Relaxed structures from a DFT study of Na on C's site in C (Fd-3m)

They can include metastable forms and reference structures, such as a clean host or a free molecule. Learned potentials proposed many of the starting structures, and made any amorphous part.

A periodic cell (C255Na, charge -1, net moment 2 μB), relaxed in HSE06:
256
Lattice="-7.0907 7.0907 7.0907 7.0907 -7.0907 7.0907 7.0907 7.0907 -7.0907" pbc="T T T"
C 6.203 6.207 -6.204
C 7.089 5.322 -5.317
C 5.318 7.093 -5.317
C 6.203 4.452 -4.411
C 4.431 6.21 -4.426
C 7.972 6.205 -4.435
C 8.855 5.313 -3.55
C 7.089 3.546 -3.542
C 3.54 3.551 -3.535
C 5.317 5.329 -3.534
C 3.546 7.094 -3.545
C 2.655 2.659 -2.653
C 6.203 2.659 -2.656
C 4.431 4.437 -2.653
C 7.972 4.428 -2.658
C 2.654 6.209 -2.654
C 6.203 6.21 -2.653
C 4.431 7.978 -2.658
C 2.667 9.755 -2.664
C 3.545 1.772 -1.771
C 7.089 1.771 -1.771
C 10.636 1.771 -1.772
C 1.774 3.543 -1.769
C 5.318 3.546 -1.77
C 8.853 3.535 -1.772
C 3.546 5.318 -1.769
C 7.089 5.318 -1.772
C 1.766 7.096 -1.767
C 5.317 7.093 -1.77
C 3.545 8.865 -1.774
C 1.8 10.666 -1.768
C 2.659 0.886 -0.886
C 6.205 0.886 -0.886
C 9.749 0.886 -0.886
C 0.886 2.658 -0.885
C 4.436 2.654 -0.885
C 7.972 2.654 -0.887
C 11.522 2.657 -0.887
C 2.675 4.415 -0.881
C 6.204 4.432 -0.886
C 9.732 4.413 -0.888
C 0.905 6.184 -0.859
C 4.431 6.205 -0.885
C 7.975 6.205 -0.887
C 2.655 7.977 -0.886
C 4.431 9.749 -0.888
C 3.545 0 -0.002
C 7.089 0.002 -0.001
C 10.636 0.002 0
C 1.772 1.772 0
C 5.32 1.771 -0.001
C 8.863 1.772 -0.001
C 0.002 3.541 0.003
C 3.555 3.536 -0.001
C 7.09 3.546 -0.001
C 10.635 3.542 -0.001
C 1.8 5.288 -0.004
C 5.318 5.319 -0.001
C 8.861 5.317 -0.002
C 3.545 7.09 0.001
C 1.766 8.858 -0.005
C 5.317 8.861 -0.002
C 0.161 6.921 0.169
C 9.746 -0.881 0.887
C 0.881 0.886 0.882
C 4.432 0.885 0.884
C 7.976 0.887 0.885
C 11.527 0.888 0.882
C -0.886 2.657 0.887
C 2.662 2.655 0.886
C 6.205 2.659 0.885
C 9.753 2.659 0.883
C 0.891 4.42 0.893
C 4.435 4.429 0.886
C 7.977 4.436 0.883
C -0.854 6.176 0.914
C 2.667 6.199 0.892
C 6.205 6.21 0.881
C 0.905 7.95 0.907
C 4.431 7.976 0.885
C 2.654 9.745 0.881
C -0.894 9.785 0.921
C 0.884 11.522 0.883
C 10.631 -1.763 1.778
C 1.763 0 1.763
C 5.317 -0.001 1.767
C 8.864 0.004 1.771
C -0.001 1.771 1.773
C 3.544 1.771 1.769
C 7.092 1.775 1.769
C 10.645 1.772 1.764
C -1.77 3.542 1.776
C 1.775 3.539 1.776
C 5.321 3.548 1.769
C 8.866 3.548 1.767
C -0.005 5.284 1.807
C 3.55 5.316 1.775
C 7.09 5.33 1.761
C -1.765 7.091 1.778
C 1.8 7.095 1.803
C 5.318 7.092 1.772
C -0.001 8.858 1.776
C 3.546 8.86 1.773
C 1.769 10.632 1.769
C -1.772 10.674 1.811
C 4.425 -0.895 2.641
C 2.641 0.884 2.64
C 9.766 0.891 2.642
C 7.982 2.665 2.648
C 6.208 4.452 2.639
C 9.745 -2.654 2.664
C 7.975 -0.883 2.659
C -0.887 0.887 2.66
C 6.205 0.886 2.656
C -2.656 2.659 2.657
C 0.887 2.655 2.663
C 4.435 2.657 2.659
C -0.882 4.412 2.679
C 2.662 4.429 2.662
C -2.656 6.206 2.66
C 0.891 6.198 2.671
C 4.435 6.205 2.662
C -0.886 7.977 2.663
C 2.675 7.972 2.676
C 0.884 9.747 2.659
C 4.431 9.744 2.654
C -2.666 9.759 2.677
C 2.655 11.517 2.654
C 5.318 -1.811 3.507
C 8.86 -1.769 3.55
C -0.002 0.001 3.546
C 3.51 -0.002 3.508
C 7.09 0.006 3.543
C -1.773 1.772 3.547
C 1.771 1.77 3.545
C 5.326 1.773 3.541
C 8.89 1.768 3.516
C -3.54 3.548 3.543
C 3.549 3.544 3.547
C 7.086 3.579 3.512
C -1.77 5.315 3.549
C 5.321 5.322 3.543
C -3.546 7.092 3.549
C 0.002 7.088 3.55
C 1.774 8.86 3.548
C 5.318 8.861 3.545
C 3.54 10.626 3.54
C -0.001 3.534 3.557
C 1.775 5.315 3.552
C 3.555 7.092 3.555
C -1.774 8.865 3.551
C 4.425 -2.677 4.423
C 7.975 -2.659 4.435
C 2.643 -0.895 4.424
C 6.196 -0.921 4.397
C 0.885 0.886 4.432
C 4.404 0.869 4.396
C 7.995 0.914 4.412
C -0.886 2.653 4.438
C 2.662 2.657 4.434
C 6.237 2.687 4.404
C -2.656 4.434 4.432
C 0.886 4.428 4.436
C 4.435 4.432 4.434
C 7.982 4.443 4.426
C -4.429 6.208 4.432
C -0.886 6.204 4.433
C 2.662 6.205 4.435
C 6.205 6.206 4.432
C -2.659 7.978 4.434
C 0.886 7.976 4.433
C 4.436 7.975 4.437
C 2.655 9.744 4.432
C 5.091 -0.244 5.075
C 7.251 1.942 5.149
C 7.089 -5.319 5.32
C 5.317 -3.551 5.317
C 3.51 -1.81 5.316
C 7.09 -1.776 5.324
C 1.768 -0.002 5.316
C -0.002 1.77 5.321
C 3.544 1.767 5.324
C -1.773 3.544 5.319
C 1.771 3.546 5.321
C 5.326 3.55 5.318
C -3.536 5.327 5.319
C -0.001 5.318 5.32
C 3.544 5.322 5.32
C 7.092 5.322 5.316
C -5.319 7.092 5.319
C -1.771 7.092 5.32
C 1.772 7.091 5.319
C 5.32 7.092 5.32
C 6.205 -6.204 6.205
C 6.205 -2.662 6.204
C 4.404 -0.922 6.187
C -0.887 0.886 6.205
C 2.656 0.886 6.205
Na 6.041 0.886 6.205
C 0.885 2.659 6.205
C 4.404 2.695 6.222
C 7.995 2.679 6.177
C -4.416 4.449 6.2
C -0.887 4.431 6.204
C 6.205 4.435 6.205
C 2.641 4.451 6.206
C -2.654 6.209 6.203
C 0.881 6.209 6.205
C 4.432 6.207 6.205
C 7.089 -7.09 7.089
C 5.32 -5.319 7.089
C 5.326 -1.777 7.091
C -0.002 0.002 7.088
C 3.544 0.005 7.085
C 1.768 1.775 7.093
C -3.545 3.545 7.088
C -0.002 3.545 7.09
C 7.09 3.548 7.085
C 3.51 3.583 7.093
C -5.317 5.32 7.087
C -1.773 5.318 7.089
C 1.763 5.328 7.091
C 5.317 5.324 7.092
C 5.091 2.016 7.335
C 4.435 -2.66 7.976
C 2.662 -0.885 7.975
C 0.885 0.887 7.977
C 4.404 0.904 8.013
C -0.888 2.653 7.972
C 2.643 2.667 7.986
C -2.66 4.427 7.971
C 0.882 4.435 7.977
C 4.425 4.45 7.986
C -4.436 6.204 7.972
C -0.887 6.204 7.975
C 3.549 -1.771 8.862
C 1.771 0.003 8.865
C -0.002 1.772 8.863
C 3.51 1.775 8.901
C -1.773 3.534 8.852
C 1.764 3.55 8.869
C -3.55 5.312 8.854
C -0.002 5.317 8.86
C 2.662 -2.656 9.747
C 0.887 -0.882 9.746
C -0.887 0.886 9.749
C -0.888 4.412 9.73
C 2.641 0.888 9.769
C 0.882 2.659 9.754
C 1.775 -1.766 10.633
C -0.001 0.001 10.636
C 1.763 1.773 10.647
C -0.002 3.542 10.635
C 0.881 0.887 11.527
C -0.887 2.656 11.522
C 0.886 -0.885 13.294

A periodic cell (C255Na, charge +1), relaxed in DD-r2SCAN (17.3% exact exchange):
256
Lattice="-7.0916 7.0916 7.0916 7.0916 -7.0916 7.0916 7.0916 7.0916 -7.0916" pbc="T T T"
C 5.534 6.88 -5.102
C 4.442 6.179 -4.404
C 5.325 5.286 -3.511
C 3.549 7.096 -3.537
C 5.314 8.86 -3.537
C 6.204 2.655 -2.656
C 7.981 4.429 -2.655
C 2.66 6.207 -2.658
C 4.432 7.978 -2.651
C 4.433 4.417 -2.644
C 6.213 6.198 -2.642
C 2.65 9.758 -2.642
C 3.547 1.773 -1.773
C 5.319 3.537 -1.764
C 8.867 3.543 -1.77
C 1.782 3.551 -1.778
C 3.548 5.318 -1.769
C 7.096 5.314 -1.763
C 1.771 7.095 -1.769
C 5.32 7.089 -1.766
C 3.543 8.867 -1.766
C 1.767 10.643 -1.763
C 2.662 0.887 -0.887
C 6.201 0.886 -0.887
C 0.903 2.667 -0.894
C 4.432 2.656 -0.883
C 7.976 2.658 -0.885
C 2.663 4.436 -0.886
C 6.205 4.429 -0.882
C 0.889 6.209 -0.886
C 4.433 6.205 -0.883
C 2.658 7.979 -0.883
C 0.882 9.751 -0.881
C 0.008 0.005 0.004
C 3.547 0.002 0.002
C 1.779 1.775 -0.002
C 5.317 1.771 0.002
C 8.855 1.768 0.004
C 3.547 3.546 0
C 7.088 3.546 0.003
C 0.034 3.579 -0.006
C 1.781 5.327 -0.001
C 5.318 5.319 0.002
C -0.001 7.093 0.001
C 3.547 7.093 0.002
C 1.772 8.865 0.002
C 5.317 8.863 0.002
C 0 10.635 0.004
C 2.662 -0.887 0.888
C 6.202 -0.887 0.886
C 0.893 0.886 0.887
C 4.432 0.886 0.887
C 7.97 0.886 0.887
Na 11.523 0.886 0.887
C -0.859 2.685 0.877
C 2.662 2.66 0.886
C 6.202 2.66 0.888
C 9.722 2.685 0.897
C 0.901 4.447 0.885
C 4.432 4.432 0.887
C 7.962 4.447 0.888
C -0.887 6.207 0.886
C 2.662 6.209 0.886
C 6.201 6.209 0.888
C 0.885 7.978 0.887
C 4.432 7.978 0.887
C -0.887 9.749 0.888
C 2.662 9.747 0.888
C 0.901 11.509 0.888
C -0.859 13.271 0.897
C 3.547 -1.773 1.773
C 1.779 -0.002 1.776
C 5.317 0.002 1.772
C 8.855 0.005 1.769
C 0.008 1.768 1.769
C 3.547 1.771 1.772
C 7.084 1.775 1.776
C 1.776 3.546 1.77
C 5.316 3.546 1.773
C 8.829 3.579 1.78
C 0 5.321 1.77
C 3.545 5.319 1.771
C 7.082 5.327 1.774
C 1.772 7.092 1.771
C 5.317 7.093 1.772
C -0.001 8.863 1.773
C 3.547 8.863 1.772
C -1.771 10.632 1.775
C 1.781 10.629 1.774
C 0.034 12.378 1.78
C 10.42 1.985 1.989
C 6.205 -2.656 2.655
C 9.752 -2.659 2.658
C 0.903 -0.894 2.668
C 4.432 -0.883 2.656
C 7.976 -0.885 2.659
C -0.857 0.876 2.69
C 2.662 0.886 2.66
C 6.201 0.887 2.66
C 9.72 0.897 2.69
C -2.67 2.685 2.688
C 0.887 2.658 2.659
C 4.431 2.656 2.656
C 7.96 2.667 2.668
C -0.889 4.432 2.658
C 2.659 4.429 2.655
C 6.2 4.436 2.66
C -2.661 6.207 2.66
C 0.882 6.205 2.655
C 4.431 6.205 2.657
C -0.891 7.977 2.656
C 2.658 7.977 2.657
C -2.659 9.749 2.66
C 0.889 9.747 2.659
C -0.879 11.509 2.667
C 5.319 -1.764 3.537
C 8.867 -1.77 3.543
C 3.547 0 3.547
C 7.087 0.003 3.547
C 1.776 1.77 3.547
C 5.316 1.773 3.547
C -0.004 3.543 3.543
C 3.544 3.537 3.537
C -1.777 5.321 3.546
C 1.767 5.314 3.536
C 5.315 5.318 3.543
C -3.546 7.093 3.546
C -0.01 7.091 3.537
C 3.543 7.089 3.539
C -1.774 8.863 3.546
C 1.771 8.862 3.543
C -3.543 10.635 3.546
C 1.782 -1.778 3.552
C 0.035 -0.006 3.582
C 8.828 1.779 3.582
C -3.553 3.579 3.581
C 7.081 3.551 3.552
C 0.005 10.629 3.551
C 7.981 -2.656 4.429
C 4.433 -2.644 4.417
C 2.663 -0.887 4.436
C 6.204 -0.882 4.429
C 0.902 0.885 4.449
C 4.432 0.886 4.433
C 7.961 0.888 4.449
C -0.888 2.658 4.434
C 2.659 2.655 4.429
C 6.2 2.66 4.436
C -2.662 4.447 4.448
C 0.882 4.429 4.429
C 4.43 4.417 4.417
C 7.973 4.436 4.436
C -4.433 6.209 4.436
C -0.892 6.205 4.429
C 2.65 6.198 4.416
C 6.204 6.207 4.431
C -2.66 7.978 4.432
C 0.869 7.977 4.416
C 4.432 7.978 4.425
C 2.66 9.75 4.431
C -4.428 9.751 4.429
C 5.325 -3.513 5.285
C 3.548 -1.77 5.319
C 7.096 -1.764 5.314
C 1.782 -0.001 5.328
C 5.318 0.002 5.319
C 0 1.77 5.323
C 3.545 1.771 5.319
C 7.082 1.774 5.328
C -1.777 3.546 5.322
C 1.767 3.537 5.314
C 5.315 3.543 5.319
C -3.547 5.327 5.328
C -0.01 5.314 5.313
C 3.539 5.286 5.285
C 7.088 5.322 5.322
C -5.316 7.095 5.318
C -1.776 7.092 5.318
C 1.737 7.086 5.284
C 5.314 7.096 5.31
C -0.004 8.862 5.318
C 3.549 8.86 5.31
C 4.442 -4.406 6.177
C 2.66 -2.659 6.207
C 6.212 -2.644 6.198
C 0.89 -0.887 6.21
C 4.433 -0.884 6.205
C -0.887 0.886 6.208
C 2.663 0.886 6.21
C 6.2 0.887 6.21
C -2.661 2.66 6.208
C 0.883 2.655 6.206
C 4.431 2.657 6.205
C -4.433 4.436 6.21
C -0.892 4.429 6.205
C 2.651 4.417 6.198
C 6.203 4.432 6.207
C -6.204 6.207 6.206
C -2.661 6.209 6.209
C 0.869 6.198 6.197
C 4.421 6.179 6.177
C 2.629 7.968 6.176
C 5.534 -5.107 6.876
C 3.329 6.88 6.876
C 3.55 -3.54 7.097
C 1.772 -1.77 7.095
C 5.32 -1.767 7.09
C 0 0 7.094
C 3.547 0.001 7.094
C 1.772 1.771 7.092
C 5.316 1.772 7.094
C -3.546 3.546 7.094
C -0.009 3.537 7.091
C 3.543 3.54 7.09
C -5.316 5.318 7.095
C -1.776 5.319 7.092
C 1.738 5.286 7.085
C 5.313 5.313 7.097
C -0.008 7.089 7.09
C 4.432 -2.653 7.978
C 2.659 -0.884 7.979
C 0.886 0.886 7.978
C 4.432 0.886 7.978
C -0.891 2.656 7.978
C 2.659 2.657 7.977
C -2.66 4.432 7.978
C 0.87 4.417 7.977
C 4.432 4.426 7.978
C 2.63 6.179 7.968
C 5.313 -3.54 8.86
C 3.543 -1.767 8.867
C 1.772 0.002 8.865
C 5.316 0.001 8.863
C 0 1.773 8.863
C 3.547 1.772 8.863
C -1.774 3.546 8.863
C 1.772 3.543 8.862
C -0.004 5.318 8.862
C 3.55 5.313 8.86
C -0.887 0.887 9.748
C 2.663 0.887 9.747
C -2.659 2.66 9.748
C 0.89 2.66 9.746
C 2.651 -2.644 9.759
C 0.883 -0.882 9.751
C -4.428 4.429 9.751
C 1.767 -1.764 10.643
C 0 0.003 10.634
C -1.771 1.775 10.631
C 1.782 1.774 10.628
C -3.543 3.546 10.634
C 0.005 3.551 10.628
C 0.902 0.888 11.508
C -0.879 2.667 11.507
C 0.035 1.779 12.375
C -0.857 0.897 13.267

A periodic cell (C255Na, net moment 3 μB), relaxed in DD-r2SCAN (17.3% exact exchange):
256
Lattice="-7.0916 7.0916 7.0916 7.0916 -7.0916 7.0916 7.0916 7.0916 -7.0916" pbc="T T T"
C 6.232 6.189 -6.177
C 7.123 5.317 -5.285
C 5.314 7.088 -5.313
C 6.211 4.425 -4.417
C 4.431 6.205 -4.427
C 6.202 7.976 -4.432
C 3.547 3.545 -3.542
C 7.095 3.542 -3.537
C 5.319 5.317 -3.54
C 3.543 7.094 -3.54
C 7.091 7.089 -3.542
C 5.315 8.866 -3.542
C 2.663 2.663 -2.659
C 6.204 2.656 -2.655
C 9.752 2.659 -2.657
C 4.432 4.432 -2.657
C 7.98 4.432 -2.655
C 2.658 6.206 -2.657
C 6.204 6.204 -2.657
C 4.43 7.978 -2.657
C 2.658 9.755 -2.654
C 3.546 1.773 -1.772
C 7.088 1.774 -1.77
C 10.64 1.778 -1.768
C 5.317 3.546 -1.771
C 8.862 3.549 -1.77
C 1.781 3.555 -1.773
C 3.546 5.321 -1.771
C 7.09 5.319 -1.771
C 1.772 7.091 -1.771
C 5.316 7.09 -1.771
C 3.545 8.865 -1.771
C 1.775 10.637 -1.77
C 2.66 0.887 -0.887
C 6.202 0.887 -0.885
C 9.722 0.915 -0.869
C 0.902 2.676 -0.888
C 4.431 2.659 -0.886
C 7.96 2.676 -0.884
C 2.662 4.437 -0.887
C 6.2 4.437 -0.885
C 0.885 6.205 -0.886
C 4.431 6.205 -0.886
C 2.662 7.974 -0.885
C 6.2 7.974 -0.887
C 0.902 9.735 -0.884
C 7.085 0.002 0.002
C 1.775 1.774 -0.002
C 5.316 1.773 0
C 8.83 1.806 0.002
C 3.545 3.546 -0.001
C 7.081 3.555 0.001
C 1.772 5.319 -0.001
C 5.316 5.32 -0.001
C -0.001 7.09 0
C 3.546 7.09 -0.001
C 7.09 7.091 -0.001
C 1.781 8.855 0.001
C 5.317 8.865 -0.001
C 0.032 10.605 0.002
C 10.431 0.206 0.207
C 2.66 -0.887 0.887
C 6.202 -0.886 0.887
C 9.722 -0.87 0.915
C 0.885 0.885 0.885
C 4.43 0.882 0.883
C 7.962 0.894 0.894
C 11.507 0.915 0.916
C 2.658 2.656 0.883
C 6.2 2.663 0.887
C 9.743 2.674 0.894
C 0.882 4.432 0.883
C 4.43 4.432 0.885
C 7.973 4.437 0.887
C 2.658 6.204 0.885
C 6.204 6.206 0.885
C 0.889 7.974 0.887
C 4.432 7.978 0.885
C -0.881 9.736 0.894
C 2.662 9.748 0.887
C 0.9 11.517 0.894
C 3.546 -1.773 1.773
C 7.088 -1.77 1.774
C 10.64 -1.769 1.778
C 1.775 -0.003 1.774
C 5.316 0 1.773
C 8.83 0.002 1.807
C -0.004 1.77 1.771
C 3.545 1.763 1.764
C 7.082 1.777 1.778
C 10.635 1.807 1.807
C 1.767 3.541 1.765
C 5.315 3.545 1.77
C 8.859 3.554 1.778
C -0.011 5.319 1.764
C 3.543 5.317 1.768
C 7.091 5.321 1.77
C -1.774 7.09 1.773
C 1.771 7.089 1.77
C 5.32 7.094 1.768
C 0.003 8.857 1.778
C 3.547 8.866 1.771
C -1.773 10.605 1.806
C 1.78 10.633 1.778
C 4.429 2.643 2.643
C 2.651 4.425 2.645
C 0.869 6.203 2.643
C 2.663 -2.659 2.663
C 6.204 -2.655 2.656
C 9.752 -2.657 2.66
C 0.902 -0.889 2.676
C 4.431 -0.886 2.66
C 7.96 -0.884 2.677
C 2.658 0.882 2.656
C 6.2 0.887 2.663
C 9.743 0.894 2.675
C -2.663 2.676 2.677
C 0.882 2.656 2.656
C 7.973 2.663 2.663
C -0.892 4.432 2.656
C 6.202 4.434 2.66
C -2.66 6.205 2.66
C 4.431 6.205 2.655
C -0.888 7.974 2.663
C 2.66 7.976 2.66
C -2.658 9.735 2.676
C 0.889 9.747 2.663
C 3.547 -3.543 3.545
C 7.095 -3.538 3.542
C 5.317 -1.771 3.546
C 8.862 -1.77 3.549
C 3.545 -0.002 3.546
C 1.767 1.765 3.542
C 5.315 1.77 3.545
C -0.009 3.541 3.542
C 3.543 3.512 3.513
C 7.088 3.549 3.549
C -1.776 5.319 3.546
C 1.738 5.317 3.513
C 5.314 5.323 3.542
C -3.545 7.091 3.546
C -0.004 7.089 3.545
C 3.549 7.088 3.542
C 1.775 8.862 3.549
C 1.781 -1.773 3.556
C 7.081 0 3.556
C 8.859 1.777 3.555
C -3.547 3.555 3.556
C -1.774 8.855 3.556
C 6.211 -4.417 4.426
C 4.432 -2.657 4.433
C 7.98 -2.655 4.433
C 2.662 -0.887 4.437
C 6.2 -0.885 4.437
C 0.882 0.882 4.433
C 4.43 0.884 4.433
C 7.973 0.887 4.437
C 2.651 2.644 4.426
C -0.892 2.656 4.433
C 6.202 2.659 4.435
C -2.661 4.437 4.437
C 0.87 4.425 4.426
C 4.415 4.404 4.404
C 7.977 4.434 4.435
C -4.431 6.206 4.433
C -0.89 6.204 4.433
C 2.63 6.189 4.405
C 6.232 6.221 4.405
C -2.66 7.974 4.437
C 0.885 7.976 4.435
C 4.448 8.006 4.405
C 3.339 5.112 5.113
C 5.522 7.295 5.116
C 7.124 -5.285 5.318
C 5.32 -3.541 5.317
C 3.546 -1.772 5.321
C 7.09 -1.771 5.32
C 1.772 -0.002 5.32
C 5.316 -0.001 5.321
C -0.011 1.763 5.319
C 3.543 1.768 5.317
C 7.091 1.77 5.322
C -1.776 3.546 5.32
C 1.738 3.512 5.318
C 5.314 3.541 5.323
C -3.546 5.321 5.321
C -0.006 5.317 5.317
C 7.095 5.323 5.323
C -5.315 7.094 5.317
C -1.775 7.09 5.321
C 1.767 7.088 5.323
C 6.232 -6.177 6.19
C 4.431 -4.428 6.206
C 2.658 -2.657 6.207
C 6.204 -2.657 6.205
C 0.885 -0.886 6.206
C 4.431 -0.886 6.206
C 2.658 0.884 6.205
C 6.204 0.884 6.207
C 0.869 2.643 6.203
C -2.661 2.659 6.206
C 4.431 2.655 6.206
C -4.431 4.432 6.207
C -0.89 4.432 6.205
C 2.63 4.404 6.189
C 6.232 4.405 6.222
C -6.202 6.205 6.206
C -2.661 6.205 6.206
C 0.881 6.205 6.206
Na 4.422 6.208 6.203
C 5.314 -5.314 7.088
C 3.543 -3.541 7.094
C 7.091 -3.543 7.089
C 1.772 -1.771 7.092
C 5.316 -1.772 7.09
C 3.546 -0.001 7.09
C 1.771 1.77 7.089
C 5.319 1.768 7.094
C -3.545 3.546 7.092
C -0.004 3.545 7.089
C 3.549 3.541 7.088
C -5.315 5.317 7.094
C -1.775 5.32 7.09
C 1.767 5.323 7.088
C -7.088 7.088 7.088
C -3.546 7.09 7.09
C 5.52 5.118 7.293
C 6.202 -4.432 7.977
C 4.43 -2.657 7.979
C 2.663 -0.885 7.974
C 6.2 -0.887 7.974
C 0.889 0.887 7.974
C 4.432 0.884 7.979
C -0.888 2.663 7.974
C 2.66 2.659 7.977
C -2.66 4.437 7.974
C 0.885 4.434 7.977
C 4.448 4.405 8.006
C 5.315 -3.543 8.866
C 3.545 -1.771 8.865
C 1.781 0 8.856
C 0.003 1.777 8.857
C 3.547 1.77 8.866
C 1.775 3.549 8.862
C -1.774 3.555 8.856
C 0.902 -0.884 9.735
C -0.88 0.893 9.737
C 2.663 0.887 9.748
C -2.658 2.676 9.735
C 0.889 2.663 9.748
C 2.658 -2.655 9.755
C 1.775 -1.77 10.637
C 0.032 0.001 10.605
C -1.772 1.806 10.605
C 1.78 1.777 10.634
C 0.9 0.894 11.517
